Relaxed crystal structures

Co2GeO4 (Fd-3m), relaxed in HSE06:
{"group": "Fd-3m", "origin": 2, "cell": {"a": 8.323}, "sites": [["Co", "16c", 0, 0, 0], ["Ge", "8b", 0.375, 0.375, 0.375], ["O", "32e", 0.2518, 0.2518, 0.2518]]}

CdCo16Ge7O32 (Cm), relaxed in HSE06:
{"group": "Cm", "cell": {"a": 11.828, "b": 11.843, "c": 8.378, "beta": 90.16}, "sites": [["Cd", "2a", 0, 0, 0], ["Co", "2a", 0.1251, 0, 0.3791], ["Co", "2a", 0.373, 0, 0.3767], ["Co", "2a", 0.6216, 0, 0.3797], ["Co", "2a", 0.8699, 0, 0.3824], ["Co", "4b", 0.1247, 0.2532, 0.873], ["Co", "4b", 0.2453, 0.3744, 0.132], ["Co", "4b", 0.2513, 0.1258, 0.1295], ["Co", "4b", 0.3738, 0.2468, 0.874], ["Co", "4b", 0.4985, 0.1243, 0.6254], ["Co", "4b", 0.4988, 0.3717, 0.6218], ["Ge", "2a", 0.2497, 0, 0.7509], ["Ge", "2a", 0.4978, 0, 0.0034], ["Ge", "2a", 0.7502, 0, 0.7547], ["Ge", "4b", 0.248, 0.2495, 0.5017], ["Ge", "4b", 0.4984, 0.25, 0.251], ["O", "2a", 0.1256, 0, 0.6326], ["O", "2a", 0.1454, 0, 0.1455], ["O", "2a", 0.3724, 0, 0.6275], ["O", "2a", 0.3782, 0, 0.1281], ["O", "2a", 0.6193, 0, 0.1286], ["O", "2a", 0.6272, 0, 0.631], ["O", "2a", 0.845, 0, 0.143], ["O", "2a", 0.8722, 0, 0.6325], ["O", "4b", 0.122, 0.2533, 0.128], ["O", "4b", 0.1256, 0.2538, 0.6227], ["O", "4b", 0.2462, 0.3723, 0.3791], ["O", "4b", 0.2496, 0.128, 0.3809], ["O", "4b", 0.2509, 0.3771, 0.8801], ["O", "4b", 0.2517, 0.1244, 0.8731], ["O", "4b", 0.3704, 0.2467, 0.6233], ["O", "4b", 0.3749, 0.2529, 0.1261], ["O", "4b", 0.4938, 0.3501, 0.856], ["O", "4b", 0.497, 0.3734, 0.3716], ["O", "4b", 0.4978, 0.1203, 0.8782], ["O", "4b", 0.4979, 0.1274, 0.3731]]}

Co16FeGe7O32 (Cm), relaxed in HSE06:
{"group": "Cm", "cell": {"a": 11.769, "b": 11.748, "c": 8.341, "beta": 90.09}, "sites": [["Co", "2a", 0, 0, 0], ["Co", "2a", 0.2483, 0, 0.0035], ["Co", "2a", 0.4976, 0, 0.0057], ["Co", "2a", 0.75, 0, 0.0057], ["Co", "4b", 0.1237, 0.1252, 0.7524], ["Co", "4b", 0.124, 0.3829, 0.753], ["Co", "4b", 0.2506, 0.2499, 0.5026], ["Co", "4b", 0.3735, 0.1252, 0.2521], ["Co", "4b", 0.3753, 0.3739, 0.2534], ["Co", "4b", 0.4992, 0.2502, 0.501], ["Fe", "2a", 0.8768, 0, 0.6244], ["Ge", "2a", 0.1239, 0, 0.3784], ["Ge", "2a", 0.3726, 0, 0.6249], ["Ge", "2a", 0.624, 0, 0.3801], ["Ge", "4b", 0.1249, 0.2505, 0.1251], ["Ge", "4b", 0.3745, 0.2505, 0.8775], ["O", "2a", 0.001, 0, 0.2555], ["O", "2a", 0.0046, 0, 0.7567], ["O", "2a", 0.2467, 0, 0.2551], ["O", "2a", 0.2522, 0, 0.7497], ["O", "2a", 0.4966, 0, 0.7511], ["O", "2a", 0.5006, 0, 0.258], ["O", "2a", 0.7423, 0, 0.759], ["O", "2a", 0.7454, 0, 0.2566], ["O", "4b", 0.0032, 0.2523, 0.2483], ["O", "4b", 0.123, 0.3749, 0.0009], ["O", "4b", 0.1239, 0.3784, 0.5086], ["O", "4b", 0.1255, 0.1241, 0.5012], ["O", "4b", 0.1252, 0.1274, 0.0027], ["O", "4b", 0.2479, 0.2501, 0.2474], ["O", "4b", 0.2498, 0.2546, 0.7561], ["O", "4b", 0.3736, 0.1264, 0.0004], ["O", "4b", 0.3743, 0.3688, 0.497], ["O", "4b", 0.3754, 0.1227, 0.5028], ["O", "4b", 0.3747, 0.3734, 0.0014], ["O", "4b", 0.4995, 0.2457, 0.7569]]}

Co17Ge7O32 (P-43m), relaxed in HSE06:
{"group": "P-43m", "cell": {"a": 8.317}, "sites": [["Co", "1a", 0, 0, 0], ["Co", "4e", 0.3752, 0.3752, 0.3752], ["Co", "12i", 0.1252, 0.1252, 0.3737], ["Ge", "3c", 0, 0.5, 0.5], ["Ge", "4e", 0.7508, 0.7508, 0.7508], ["O", "4e", 0.1256, 0.1256, 0.1256], ["O", "4e", 0.6273, 0.6273, 0.6273], ["O", "12i", 0.1262, 0.1262, 0.6269], ["O", "12i", 0.3767, 0.3767, 0.1233]]}

ZnCo16Ge7O32 (Cm), relaxed in HSE06:
{"group": "Cm", "cell": {"a": 11.805, "b": 11.77, "c": 8.327, "beta": 90.38}, "sites": [["Zn", "2a", 0, 0, 0], ["Co", "2a", 0.1247, 0, 0.6369], ["Co", "2a", 0.374, 0, 0.6363], ["Co", "2a", 0.6242, 0, 0.6364], ["Co", "2a", 0.8723, 0, 0.6374], ["Co", "4b", 0.1179, 0.2469, 0.1373], ["Co", "4b", 0.2488, 0.1239, 0.8817], ["Co", "4b", 0.2488, 0.3753, 0.886], ["Co", "4b", 0.3733, 0.2478, 0.1361], ["Co", "4b", 0.4978, 0.1241, 0.3891], ["Co", "4b", 0.4983, 0.3733, 0.3868], ["Ge", "2a", 0.2439, 0, 0.2616], ["Ge", "2a", 0.5011, 0, 0.0106], ["Ge", "2a", 0.746, 0, 0.2607], ["Ge", "4b", 0.2495, 0.2503, 0.5084], ["Ge", "4b", 0.4975, 0.2504, 0.7634], ["O", "2a", 0.1216, 0, 0.3843], ["O", "2a", 0.1369, 0, 0.8741], ["O", "2a", 0.3687, 0, 0.3816], ["O", "2a", 0.3794, 0, 0.8871], ["O", "2a", 0.6224, 0, 0.8894], ["O", "2a", 0.6229, 0, 0.3831], ["O", "2a", 0.862, 0, 0.8749], ["O", "2a", 0.8704, 0, 0.381], ["O", "4b", 0.0018, 0.3775, 0.1368], ["O", "4b", 0.004, 0.1396, 0.1425], ["O", "4b", 0.1196, 0.2501, 0.8923], ["O", "4b", 0.1265, 0.2516, 0.3822], ["O", "4b", 0.242, 0.3734, 0.1408], ["O", "4b", 0.243, 0.1253, 0.1398], ["O", "4b", 0.2459, 0.3722, 0.6308], ["O", "4b", 0.2507, 0.1274, 0.6284], ["O", "4b", 0.3723, 0.2489, 0.3855], ["O", "4b", 0.3744, 0.2483, 0.8868], ["O", "4b", 0.498, 0.3714, 0.6385], ["O", "4b", 0.4998, 0.1271, 0.6392]]}

Co16MnGe7O32 (P1), relaxed in HSE06:
{"group": "P1", "cell": {"a": 8.33, "b": 8.304, "c": 8.354, "alpha": 90.28, "beta": 89.84, "gamma": 89.93}, "sites": [["Co", "1a", 0, 0, 0], ["Co", "1a", 0.2516, 0.0013, 0.7475], ["Co", "1a", 0.0002, 0.7504, 0.2475], ["Co", "1a", 0.2499, 0.2532, 0.0013], ["Co", "1a", -0.0026, 0.5024, 0.4985], ["Co", "1a", 0.2513, 0.5004, 0.2515], ["Co", "1a", -0.0021, 0.253, 0.7476], ["Co", "1a", 0.2522, 0.7525, 0.4977], ["Co", "1a", 0.5003, 0.5, 0.0015], ["Co", "1a", 0.7476, 0.5011, 0.7481], ["Co", "1a", 0.5002, 0.2514, 0.2493], ["Co", "1a", 0.7516, 0.7494, -0.0019], ["Co", "1a", 0.5004, 0.0039, 0.497], ["Co", "1a", 0.7507, 0.0008, 0.2484], ["Co", "1a", 0.4926, 0.7533, 0.7473], ["Co", "1a", 0.7503, 0.2513, 0.4988], ["Mn", "1a", 0.1208, 0.6156, 0.8802], ["Ge", "1a", 0.3736, 0.8768, 0.1207], ["Ge", "1a", 0.1246, 0.1257, 0.3746], ["Ge", "1a", 0.3746, 0.3786, 0.6237], ["Ge", "1a", 0.6255, 0.1245, 0.8754], ["Ge", "1a", 0.8753, 0.3756, 0.1237], ["Ge", "1a", 0.6263, 0.6269, 0.3755], ["Ge", "1a", 0.8732, 0.8765, 0.6229], ["O", "1a", 0.2708, 0.7514, 0.7434], ["O", "1a", 0.253, 0.7562, 0.2468], ["O", "1a", 0.499, 0.755, -0.0066], ["O", "1a", -0.0062, 0.7504, 1.0058], ["O", "1a", 0.2604, 0.503, 1.0138], ["O", "1a", 0.2508, 0.998, -0.004], ["O", "1a", 0.4975, 0.9993, 0.2437], ["O", "1a", -0.0137, 0.5019, 0.7413], ["O", "1a", 0.2486, 0.2463, 0.2519], ["O", "1a", 0.2531, 0.2575, 0.749], ["O", "1a", 0.4987, 0.2541, 0.5017], ["O", "1a", 0.0008, 0.249, 0.4976], ["O", "1a", 0.2496, 0.0043, 0.4984], ["O", "1a", 0.2518, 0.5017, 0.5011], ["O", "1a", 0.4973, 0.5066, 0.7458], ["O", "1a", 0.0021, 0.0038, 0.2516], ["O", "1a", 0.7443, 0.2465, 0.7496], ["O", "1a", 0.7528, 0.2521, 0.2472], ["O", "1a", 0.9991, 0.2532, -0.0012], ["O", "1a", 0.5013, 0.2474, 0.9978], ["O", "1a", 0.7488, 0.0022, 0.9979], ["O", "1a", 0.7497, 0.4977, 0.0007], ["O", "1a", 0.9983, 0.4974, 0.247], ["O", "1a", 0.5034, -0.001, 0.7508], ["O", "1a", 0.7467, 0.7501, 0.2522], ["O", "1a", 0.7406, 0.7574, 0.7443], ["O", "1a", 0.9976, 0.7538, 0.4999], ["O", "1a", 0.5047, 0.7523, 0.5013], ["O", "1a", 0.7465, 0.504, 0.4987], ["O", "1a", 0.7501, 0.9985, 0.499], ["O", "1a", 0.9979, 0.998, 0.746], ["O", "1a", 0.5031, 0.5027, 0.2554]]}

MgCo16Ge7O32 (Cm), relaxed in HSE06:
{"group": "Cm", "cell": {"a": 11.808, "b": 11.773, "c": 8.327, "beta": 90.38}, "sites": [["Mg", "2a", 0, 0, 0], ["Co", "2a", 0.1246, 0, 0.6343], ["Co", "2a", 0.3739, 0, 0.6332], ["Co", "2a", 0.6242, 0, 0.6332], ["Co", "2a", 0.8722, 0, 0.6346], ["Co", "4b", 0.1177, 0.2473, 0.1343], ["Co", "4b", 0.2484, 0.1236, 0.8782], ["Co", "4b", 0.2489, 0.3758, 0.8824], ["Co", "4b", 0.3732, 0.2478, 0.1327], ["Co", "4b", 0.4976, 0.1241, 0.3858], ["Co", "4b", 0.4982, 0.373, 0.3836], ["Ge", "2a", 0.2442, 0, 0.2589], ["Ge", "2a", 0.5009, 0, 0.0073], ["Ge", "2a", 0.7455, 0, 0.2578], ["Ge", "4b", 0.2494, 0.2503, 0.505], ["Ge", "4b", 0.4974, 0.2499, 0.7599], ["O", "2a", 0.1215, 0, 0.3809], ["O", "2a", 0.1363, 0, 0.8712], ["O", "2a", 0.3687, 0, 0.3787], ["O", "2a", 0.3792, 0, 0.8839], ["O", "2a", 0.622, 0, 0.886], ["O", "2a", 0.6225, 0, 0.38], ["O", "2a", 0.8621, 0, 0.8724], ["O", "2a", 0.8704, 0, 0.3771], ["O", "4b", 0.0016, 0.3775, 0.1336], ["O", "4b", 0.004, 0.1396, 0.139], ["O", "4b", 0.1194, 0.2502, 0.889], ["O", "4b", 0.1264, 0.2518, 0.3789], ["O", "4b", 0.2418, 0.3735, 0.1378], ["O", "4b", 0.2428, 0.1252, 0.1369], ["O", "4b", 0.2458, 0.3722, 0.6272], ["O", "4b", 0.2506, 0.1274, 0.6248], ["O", "4b", 0.3722, 0.2488, 0.382], ["O", "4b", 0.3744, 0.248, 0.8835], ["O", "4b", 0.4979, 0.371, 0.6353], ["O", "4b", 0.4996, 0.1268, 0.6357]]}
